Relaxed structures: AuO

Superlattices of AuO and AgO were built with (100) interfaces. Each has n planes of Au and then n of Ag, and n was varied. Each stands free: its atoms and lattice relaxed, so the two kinds of layer share one in-plane lattice. The two pure crystals are given unstrained, in the same structure.

AuO (C2/m), unstable to distortion according to a learned potential, relaxed in r2SCAN+D3(BJ) (VASP) (doubtful: two programs disagree under rev-vdW-DF2):
{"group": "C2/m", "cell": {"a": 6.385, "b": 3.067, "c": 6.227, "beta": 97.57}, "sites": [["Au", "2a", 0, 0, 0], ["Au", "2d", 0, 0.5, 0.5], ["O", "4i", 0.0925, 0, 0.7025]]}

AuO (C2/m), unstable to distortion according to a learned potential, relaxed in rev-vdW-DF2 (VASP) (doubtful: two programs disagree under rev-vdW-DF2):
{"group": "C2/m", "cell": {"a": 6.512, "b": 3.093, "c": 6.213, "beta": 96.83}, "sites": [["Au", "2a", 0, 0, 0], ["Au", "2d", 0, 0.5, 0.5], ["O", "4i", 0.0959, 0, 0.7016]]}

AuO (C2/m), unstable to distortion according to a learned potential, relaxed in vdW-DF-C09 (SIESTA):
{"group": "C2/m", "cell": {"a": 6.042, "b": 3.121, "c": 6.154, "beta": 104.6}, "sites": [["Au", "2a", 0, 0, 0], ["Au", "2d", 0, 0.5, 0.5], ["O", "4i", 0.121, 0, 0.717]]}

AgAuO2 (P2/m), 1 + 1 superlattice, relaxed in r2SCAN+D3(BJ) (VASP) (doubtful: two programs disagree under rev-vdW-DF2):
{"group": "P2/m", "cell": {"a": 6.102, "b": 3.047, "c": 6.263, "beta": 101.0}, "sites": [["Ag", "1a", 0, 0, 0], ["Ag", "1f", 0, 0.5, 0.5], ["Au", "1e", 0.5, 0.5, 0], ["Au", "1g", 0.5, 0, 0.5], ["O", "2m", 0.1041, 0, 0.7063], ["O", "2n", 0.3982, 0.5, 0.2904]]}

AgAuO2 (P2/m), 1 + 1 superlattice, relaxed in rev-vdW-DF2 (VASP) (doubtful: two programs disagree under rev-vdW-DF2):
{"group": "P2/m", "cell": {"a": 6.232, "b": 3.073, "c": 6.258, "beta": 100.5}, "sites": [["Ag", "1a", 0, 0, 0], ["Ag", "1e", 0.5, 0.5, 0], ["Au", "1f", 0, 0.5, 0.5], ["Au", "1g", 0.5, 0, 0.5], ["O", "2m", 0.2936, 0, 0.892], ["O", "2n", 0.2906, 0.5, 0.3946]]}

AgAuO2 (P21/m), 2 + 2 superlattice, relaxed in rev-vdW-DF2 (VASP):
{"group": "P2_1/m", "cell": {"a": 6.254, "b": 3.078, "c": 12.321, "beta": 101.19}, "sites": [["Ag", "2e", 0.0565, 0.75, 0.8736], ["Ag", "2e", 0.4313, 0.75, 0.1099], ["Au", "2e", 0.0195, 0.75, 0.3613], ["Au", "2e", 0.4729, 0.75, 0.6271], ["O", "2e", 0.2214, 0.25, 0.0537], ["O", "2e", 0.2611, 0.25, 0.578], ["O", "2e", 0.3179, 0.75, 0.319], ["O", "2e", 0.3629, 0.75, 0.832]]}

AgO (C2/m), unstable to distortion according to a learned potential, relaxed in r2SCAN+D3(BJ) (VASP) (doubtful: two programs disagree under rev-vdW-DF2):
{"group": "C2/m", "cell": {"a": 6.097, "b": 3.069, "c": 6.048, "beta": 113.54}, "sites": [["Ag", "2a", 0, 0, 0], ["Ag", "2d", 0, 0.5, 0.5], ["O", "4i", 0.1595, 0, 0.7403]]}

AgO (C2/m), unstable to distortion according to a learned potential, relaxed in rev-vdW-DF2 (VASP) (doubtful: two programs disagree under rev-vdW-DF2):
{"group": "C2/m", "cell": {"a": 6.207, "b": 3.1, "c": 6.062, "beta": 113.96}, "sites": [["Ag", "2a", 0, 0, 0], ["Ag", "2d", 0, 0.5, 0.5], ["O", "4i", 0.1562, 0, 0.7437]]}

AgO (C2/m), unstable to distortion according to a learned potential, relaxed in vdW-DF-C09 (SIESTA):
{"group": "C2/m", "cell": {"a": 5.953, "b": 3.142, "c": 5.91, "beta": 112.99}, "sites": [["Ag", "2a", 0, 0, 0], ["Ag", "2d", 0, 0.5, 0.5], ["O", "4i", 0.1811, 0, 0.7474]]}
